Relaxed structures: Fm-3m KCl(110) on I-42d CuGaSe2(110)

3 cells of KCl(110) on 2 of CuGaSe2(110), with [1-1-2] along [1-10]; the film is strained by +3.5% and +2.1% in the plane and −1.9% along its normal. The learned potential PET-MAD placed the film on the substrate, for up to three pairs of terminations. DFT then relaxed up to 6 Å on each side of the interface, with the rest of the substrate held and the rest of the film rigid, and the same atoms of each slab alone.

The interface (27 Cl, 24 Cu, 24 Ga, 27 K and 48 Se atoms), relaxed in r2SCAN+rVV10:
150
Lattice="4.6083 6.4309 0 -8.9742 6.4309 0 0 0 56" pbc="T T F"
Se -3.401 2.473 6.987
Se -5.584 8.904 6.987
Se -7.938 5.701 7.329
Se -1.146 5.7 7.329
Cu -1.494 3.41 7.933
Ga -5.898 6.819 7.907
Ga 0.893 6.819 7.907
Cu -3.676 9.841 7.933
Cu -6.474 9.459 9.129
Cu 0.317 9.459 9.129
Se 0.098 2.423 9.341
Se -4.485 5.522 9.337
Se 2.306 5.522 9.337
Ga -2.25 6.434 9.326
Ga 4.541 6.435 9.326
Se -2.085 8.853 9.341
Ga -1.067 3.226 11.297
Se -7.863 5.647 11.317
Se -1.071 5.647 11.317
Cu -5.586 6.423 11.282
Cu 1.205 6.423 11.282
Se -5.537 8.832 11.273
Se 1.254 8.832 11.273
Ga -3.25 9.657 11.297
Cu 0 0 13.276
Se 0.021 2.399 13.291
Ga -4.487 3.215 13.276
Ga 2.304 3.215 13.276
Se -4.448 5.639 13.26
Se 2.343 5.639 13.26
Cu -2.183 6.431 13.276
Se -2.161 8.83 13.291
Se -1.07 5.615 15.238
Se -3.253 12.045 15.238
Se -3.356 2.424 15.269
Cu -1.091 3.215 15.253
Ga -5.579 6.431 15.253
Ga 1.213 6.431 15.253
Se -5.539 8.855 15.269
Cu -3.274 9.646 15.253
Ga 0 0 17.231
Se 0.039 2.424 17.216
Cu -4.487 3.215 17.231
Cu 2.304 3.215 17.231
Se -4.466 5.615 17.247
Se 2.326 5.615 17.247
Ga -2.183 6.431 17.231
Se -2.144 8.855 17.216
Ga -1.091 3.215 19.209
Se -7.843 5.639 19.224
Se -1.052 5.639 19.224
Cu -5.579 6.431 19.209
Cu 1.213 6.431 19.209
Se -5.557 8.83 19.194
Se 1.234 8.83 19.194
Ga -3.274 9.646 19.209
Cu 0 0 21.187
Se 0.021 2.399 21.202
Ga -4.487 3.215 21.187
Ga 2.304 3.215 21.187
Se -4.448 5.639 21.172
Se 2.343 5.639 21.172
Cu -2.183 6.431 21.187
Se -2.161 8.83 21.202
Se -1.07 5.615 23.15
Se -3.253 12.045 23.15
Se -3.356 2.424 23.18
Cu -1.091 3.215 23.165
Ga -5.579 6.431 23.165
Ga 1.213 6.431 23.165
Se -5.539 8.855 23.18
Cu -3.274 9.646 23.165
Ga 0.004 0.013 25.127
Se 0.02 2.438 25.135
Cu 2.289 3.218 25.142
Ga -2.168 6.444 25.131
Se -2.155 8.865 25.122
Se -4.442 5.609 25.158
Se 2.332 5.616 25.164
Cu 0.109 9.642 25.151
Ga -1.156 3.231 27.118
Se -7.738 5.642 27.075
Se -0.997 5.655 27.111
Se -5.572 8.794 27.098
Se 1.185 8.823 27.145
Ga -3.296 9.637 27.126
Cu -5.4 6.401 27.211
Cu 1.329 6.426 27.196
Cu 4.212 6.666 28.386
Cu -2.669 6.56 28.479
Ga 2.176 3.316 28.945
Se -0.097 2.471 29.145
Ga -4.597 3.309 29.057
Se -2.237 8.826 29.135
Se 2.317 5.643 29.215
Se -4.625 5.643 29.327
K -7.571 6.129 31.015
Cl -6.163 8.864 31.007
Cl 0.885 9.064 31.176
K -3.459 7.217 31.833
K 1.001 6.136 31.906
Cl -3.219 10.088 32.455
K -1.331 3.082 33.76
Cl -1.218 6.271 33.897
Cl 3.253 6.45 33.903
Cl -5.561 6.471 33.948
K -5.588 9.649 34.045
K -0.891 9.701 33.99
K -7.926 6.325 35.939
Cl 0.981 3.17 35.956
Cl -3.357 3.141 36.096
K -3.391 6.404 36.111
K 1.102 6.359 36.111
Cl -3.31 9.566 36.192
K -1.165 3.144 38.244
Cl -5.652 6.359 38.244
Cl -1.124 6.359 38.244
Cl 3.403 6.359 38.244
K -5.611 9.575 38.244
K -1.084 9.575 38.244
Cl -3.428 3.144 40.409
Cl 1.099 3.144 40.409
K -7.915 6.359 40.409
K -3.388 6.359 40.409
K 1.14 6.359 40.409
Cl -3.347 9.575 40.409
K -1.165 3.144 42.574
Cl -5.652 6.359 42.574
Cl -1.124 6.359 42.574
Cl 3.403 6.359 42.574
K -5.611 9.575 42.574
K -1.084 9.575 42.574
Cl -3.428 3.144 44.74
Cl 1.099 3.144 44.74
K -7.915 6.359 44.74
K -3.388 6.359 44.74
K 1.14 6.359 44.74
Cl -3.347 9.575 44.74
K -1.164 3.153 46.949
Cl -5.651 6.362 46.939
Cl -1.123 6.362 46.939
Cl 3.404 6.362 46.939
K -5.611 9.584 46.949
K -1.084 9.584 46.949
Cl -3.428 3.148 49.009
Cl 1.1 3.147 49.009
K -7.918 6.362 48.959
K -3.39 6.362 48.959
K 1.137 6.362 48.959
Cl -3.347 9.578 49.009

The strained slab of Fm-3m KCl(110) alone (27 Cl and 27 K atoms), relaxed in r2SCAN+rVV10:
54
Lattice="4.6083 6.4309 0 -8.9742 6.4309 0 0 0 30.24" pbc="T T F"
Cl -3.421 3.154 6.52
Cl 1.107 3.154 6.52
Cl -3.34 9.585 6.52
K -7.914 6.371 6.585
K -3.386 6.371 6.585
K 1.141 6.371 6.585
K -1.159 3.158 8.583
Cl -5.65 6.374 8.611
Cl -1.122 6.374 8.611
Cl 3.405 6.374 8.611
K -5.605 9.589 8.583
K -1.078 9.589 8.583
Cl -3.424 3.16 10.794
Cl 1.103 3.16 10.794
K -7.912 6.374 10.809
K -3.385 6.374 10.809
K 1.143 6.374 10.809
Cl -3.344 9.591 10.794
K -1.161 3.16 12.955
Cl -5.648 6.376 12.955
Cl -1.121 6.376 12.955
Cl 3.407 6.376 12.955
K -5.608 9.591 12.955
K -1.08 9.591 12.955
Cl -3.425 3.16 15.12
Cl 1.103 3.16 15.12
K -7.912 6.376 15.12
K -3.384 6.376 15.12
K 1.143 6.376 15.12
Cl -3.344 9.591 15.12
K -1.161 3.16 17.285
Cl -5.648 6.376 17.285
Cl -1.121 6.376 17.285
Cl 3.407 6.376 17.285
K -5.608 9.591 17.285
K -1.08 9.591 17.285
Cl -3.425 3.16 19.451
Cl 1.103 3.16 19.451
K -7.912 6.376 19.451
K -3.384 6.376 19.451
K 1.143 6.376 19.451
Cl -3.344 9.591 19.451
Cl -5.647 6.378 21.65
Cl -1.12 6.378 21.65
Cl 3.407 6.378 21.65
K -1.161 3.17 21.66
K -5.608 9.601 21.66
K -1.08 9.601 21.66
Cl -3.425 3.164 23.72
Cl 1.103 3.164 23.72
K -7.914 6.379 23.67
K -3.387 6.379 23.67
K 1.141 6.379 23.67
Cl -3.344 9.595 23.72
